Relaxed surfaces of Au3NaSn4 (P63mc)

Miller indices refer to the conventional cell with roughly a = 4.6 Å, c = 21.3 Å. A slab's termination, or an adsorbate's site, needn't be the most stable one. Unless it was free, the lattice is the bulk crystal's, which may come from another functional.

A (0001) slab (6 Au, 2 Na and 8 Sn atoms), relaxed in r2SCAN with the first 8 atoms held:
16
Lattice="4.5885 0 0 -2.2943 3.9738 0 0 0 34.1715" pbc="T T F"
Na 2.294 1.325 12.188
Sn 0 0 13.98
Au 2.294 1.325 15.059
Sn 0 2.649 16.237
Au 2.294 1.325 17.934
Sn 0 0 18.808
Sn 2.294 1.325 20.763
Au 0 0 21.61
Au 0 2.649 7.753
Sn 0 0 8.174
Sn 0 2.649 10.455
Au 0 0 11.018
Na 0 2.649 22.676
Sn 0 0 24.48
Au 0 2.649 25.539
Sn 2.294 1.325 26.485

A (0001) slab (6 Au, 2 Na and 8 Sn atoms), relaxed in r2SCAN with the first 8 atoms held:
16
Lattice="4.5885 0 0 -2.2943 3.9738 0 0 0 34.076" pbc="T T F"
Sn 0 0 12.237
Sn 0 2.649 14.192
Au 0 0 15.039
Na 2.294 1.325 16.142
Sn 0 0 17.934
Au 2.294 1.325 19.013
Sn 0 2.649 20.191
Au 2.294 1.325 21.888
Sn 0 0 7.444
Au 0 2.649 8.495
Sn 2.294 1.325 9.637
Au 0 2.649 11.392
Sn 0 0 22.638
Sn 2.294 1.325 24.819
Au 0 0 25.401
Na 0 2.649 26.821

A (10-10) slab (18 Au, 6 Na and 24 Sn atoms), relaxed in r2SCAN:
48
Lattice="4.5885 0 0 0 21.0483 0 0 0 28.0659" pbc="T T F"
Sn 2.294 15.758 7.996
Na 0 11.542 8.397
Sn 0 20.102 8.596
Au 0 17.331 9.02
Au 0 14.482 9.162
Au 2.294 0.08 9.918
Sn 2.294 7.677 9.928
Au 2.294 10.475 10.018
Sn 2.294 13.281 10.058
Sn 2.294 18.325 10.112
Sn 2.294 2.885 10.221
Na 0 0.999 11.339
Sn 0 9.576 11.29
Au 0 6.798 11.409
Au 0 3.904 11.455
Sn 0 15.743 11.704
Sn 2.294 5.276 12.567
Na 2.294 11.542 12.655
Sn 2.294 20.22 12.659
Au 2.294 14.425 12.826
Au 2.294 17.34 12.783
Sn 0 2.782 14.013
Sn 0 7.724 14.04
Au 0 10.482 13.992
Sn 0 18.248 14.026
Sn 0 13.306 14.052
Au 0 21.006 14.074
Au 2.294 3.9 15.24
Au 2.294 6.816 15.283
Na 2.294 1.018 15.411
Sn 2.294 9.696 15.407
Sn 2.294 15.8 15.499
Sn 0 5.219 16.362
Au 0 14.428 16.611
Na 0 11.523 16.727
Au 0 17.323 16.657
Sn 0 20.1 16.776
Sn 2.294 13.409 17.845
Sn 2.294 2.757 18.008
Sn 2.294 7.8 17.954
Au 2.294 20.999 18.048
Au 2.294 10.604 18.148
Sn 2.294 18.202 18.138
Au 0 3.958 18.904
Au 0 6.807 19.046
Sn 0 9.578 19.47
Na 0 1.018 19.669
Sn 2.294 5.233 20.07

A (10-11) slab (18 Au, 6 Na and 24 Sn atoms), relaxed in r2SCAN with the first 18 atoms held:
48
Lattice="4.5885 0 0 2.2943 21.4201 0 0 0 26.2295" pbc="T T F"
Au 2.294 19.919 11.01
Sn 4.589 14.394 11.315
Sn 4.589 1.343 11.547
Na 2.294 10.169 11.865
Sn 4.589 6.087 12.442
Au 2.294 12.99 12.398
Na 4.589 20.756 12.516
Au 2.294 15.815 12.931
Au 2.294 2.157 13.049
Au 4.589 8.84 12.962
Sn 4.589 11.685 13.499
Sn 2.294 18.595 13.456
Au 2.294 4.982 13.582
Sn 2.294 7.762 14.107
Sn 4.589 16.428 14.395
Sn 4.589 3.069 14.569
Au 4.589 19.181 14.915
Sn 2.294 13.657 15.22
Na 4.588 10.889 7.521
Sn 2.295 15.175 7.824
Sn 2.297 4.094 8.023
Sn 2.292 7.135 8.163
Na 4.589 0.249 8.508
Au 4.589 13.701 8.643
Au 2.293 9.699 9.034
Au 4.591 16.553 9.133
Sn 4.588 19.301 9.405
Au 4.589 3.128 9.477
Au 4.586 5.937 9.457
Sn 2.294 12.391 9.467
Sn 4.588 8.528 10.155
Sn 2.297 17.218 10.488
Sn 2.294 3.904 10.975
Sn 2.297 0.47 15.479
Na 4.586 9.276 15.792
Au 4.585 12.128 16.225
Sn 2.294 5.345 16.357
Au 4.591 1.395 16.748
Au 4.615 14.852 16.929
Au 2.291 8.042 17.006
Na 2.302 19.852 16.979
Au 4.588 4.218 17.338
Sn 2.29 10.83 17.269
Sn 4.609 17.649 17.31
Au 2.316 16.378 17.686
Sn 2.296 2.486 18.07
Sn 4.586 6.87 18.148
Sn 2.337 13.591 18.348

A (11-20) slab (30 Au, 10 Na and 40 Sn atoms), relaxed in r2SCAN:
80
Lattice="7.9475 0 0 0 21.0483 0 0 0 23.997" pbc="T T F"
Na 2.921 1.199 6.962
Na 5.027 11.723 6.962
Sn 7.448 7.997 7.14
Sn 0.5 18.521 7.14
Sn 2.44 9.558 7.274
Sn 5.507 20.082 7.274
Au 0.032 0.308 7.406
Au 7.915 10.832 7.406
Sn 0.049 3.066 7.452
Sn 7.898 13.59 7.452
Sn 5.407 4.835 7.571
Sn 2.54 15.359 7.571
Au 2.64 4.113 7.875
Au 1.908 6.951 7.889
Au 5.307 14.637 7.875
Au 6.04 17.475 7.889
Au 3.934 10.432 9.519
Au 4.014 20.956 9.519
Au 6.478 6.728 9.57
Sn 3.874 7.652 9.641
Sn 6.594 9.626 9.591
Au 1.47 17.252 9.57
Sn 4.073 18.176 9.641
Sn 1.353 20.15 9.591
Na 6.656 0.976 9.734
Na 1.292 11.5 9.734
Sn 4.049 2.732 9.773
Sn 3.898 13.256 9.773
Au 6.611 3.832 9.921
Sn 1.094 5.186 9.939
Au 1.336 14.356 9.921
Sn 6.854 15.71 9.939
Na 2.74 0.887 11.999
Sn 0.049 2.667 11.999
Au 2.637 3.831 11.999
Sn 5.17 5.143 11.999
Au 2.498 6.77 11.999
Sn 7.69 7.576 11.999
Sn 2.603 9.538 11.999
Au 7.862 10.334 11.999
Na 5.208 11.411 11.999
Sn 7.898 13.191 11.999
Au 5.31 14.355 11.999
Sn 2.777 15.667 11.999
Au 5.45 17.294 11.999
Sn 0.257 18.1 11.999
Sn 5.345 20.062 11.999
Au 0.086 20.858 11.999
Au 6.611 3.832 14.076
Sn 1.094 5.186 14.058
Au 1.336 14.356 14.076
Sn 6.854 15.71 14.058
Sn 4.049 2.732 14.224
Sn 3.898 13.256 14.224
Na 6.656 0.976 14.263
Na 1.292 11.5 14.263
Au 6.478 6.728 14.427
Sn 3.874 7.652 14.356
Sn 6.594 9.626 14.406
Au 1.47 17.252 14.427
Sn 4.073 18.176 14.356
Sn 1.353 20.15 14.406
Au 3.934 10.432 14.478
Au 4.014 20.956 14.478
Au 2.64 4.113 16.122
Au 1.908 6.951 16.108
Au 5.307 14.637 16.122
Au 6.04 17.475 16.108
Sn 5.407 4.835 16.426
Sn 2.54 15.359 16.426
Sn 0.049 3.066 16.545
Sn 7.898 13.59 16.545
Au 0.032 0.308 16.591
Au 7.915 10.832 16.591
Sn 2.44 9.558 16.723
Sn 5.507 20.082 16.723
Sn 7.448 7.997 16.857
Sn 0.5 18.521 16.857
Na 2.921 1.199 17.035
Na 5.027 11.723 17.035

A (20-21) slab (36 Au, 12 Na and 48 Sn atoms), relaxed in r2SCAN with the first 47 atoms held:
96
Lattice="4.5885 0 0 2.2943 42.2837 0 0 0 28.9963" pbc="T T F"
Sn 2.294 4.479 11.696
Sn 2.294 33.914 11.813
Na 4.589 21.527 11.975
Au 4.589 24.386 12.244
Na 2.294 10.925 12.304
Sn 2.294 38.72 12.267
Au 4.589 27.248 12.515
Au 2.294 41.509 12.53
Au 2.294 13.784 12.574
Sn 4.589 2.108 12.802
Au 2.294 16.646 12.844
Sn 4.589 30.064 12.781
Sn 2.294 19.462 13.11
Sn 4.589 6.914 13.256
Sn 4.589 36.036 13.344
Au 4.589 9.703 13.519
Sn 2.294 25.434 13.674
Sn 4.589 12.585 13.792
Na 2.294 0.199 13.953
Au 2.294 3.057 14.223
Sn 4.589 17.391 14.245
Na 2.294 31.881 14.282
Au 2.294 5.919 14.493
Au 4.589 20.181 14.509
Au 2.294 34.739 14.552
Sn 2.294 8.736 14.759
Sn 4.589 23.063 14.781
Au 2.294 37.601 14.822
Sn 2.294 40.417 15.088
Sn 4.589 27.869 15.234
Sn 2.294 14.708 15.322
Au 4.589 30.658 15.498
Sn 4.589 4.106 15.652
Sn 4.589 33.54 15.77
Na 2.294 21.154 15.931
Au 2.294 24.012 16.201
Sn 4.589 38.346 16.223
Na 4.589 10.552 16.261
Au 4.589 13.41 16.53
Au 2.294 26.875 16.471
Au 4.589 41.136 16.487
Sn 2.294 29.691 16.737
Sn 2.294 1.734 16.759
Au 4.589 16.272 16.801
Sn 4.589 19.089 17.066
Sn 2.294 6.54 17.212
Sn 2.294 35.663 17.3
Na 4.588 11.29 7.978
Sn 2.295 15.556 7.955
Sn 2.297 4.179 8.74
Au 4.589 14.149 8.98
Sn 4.588 19.826 9.033
Sn 2.288 7.359 9.085
Au 4.589 17.011 9.118
Au 2.293 10.104 9.505
Na 4.587 0.641 9.831
Sn 2.295 12.881 9.797
Sn 2.293 36.461 9.801
Na 4.588 32.193 10.004
Au 4.59 3.565 10.328
Sn 2.294 17.908 10.306
Au 4.582 6.399 10.51
Au 2.294 20.705 10.465
Sn 4.588 9.11 10.744
Au 4.588 35.086 10.768
Sn 2.294 23.485 10.954
Au 4.588 37.971 10.96
Sn 4.589 40.724 11.02
Sn 2.295 28.311 11.217
Sn 4.588 15.221 11.6
Au 2.294 31.087 11.57
Sn 4.589 25.213 17.435
Au 2.295 9.373 17.531
Sn 2.295 12.238 17.578
Au 4.589 2.694 18.012
Au 4.588 5.561 18.322
Sn 2.294 17.025 18.277
Na 4.589 31.354 18.292
Au 4.59 34.253 18.432
Na 2.288 42.051 18.441
Au 2.294 19.793 18.454
Sn 2.293 22.576 18.749
Sn 4.589 8.306 18.779
Au 4.573 37.035 18.903
Sn 4.577 39.857 19.003
Sn 2.295 3.882 19.22
Sn 2.292 27.575 19.196
Au 2.281 38.64 19.512
Sn 2.298 33.08 19.608
Au 2.294 30.29 19.666
Au 4.587 23.666 19.803
Na 4.588 20.642 20.191
Au 4.587 26.497 20.222
Sn 2.274 35.938 20.425
Sn 4.588 29.201 20.908
Sn 2.293 24.833 21.077
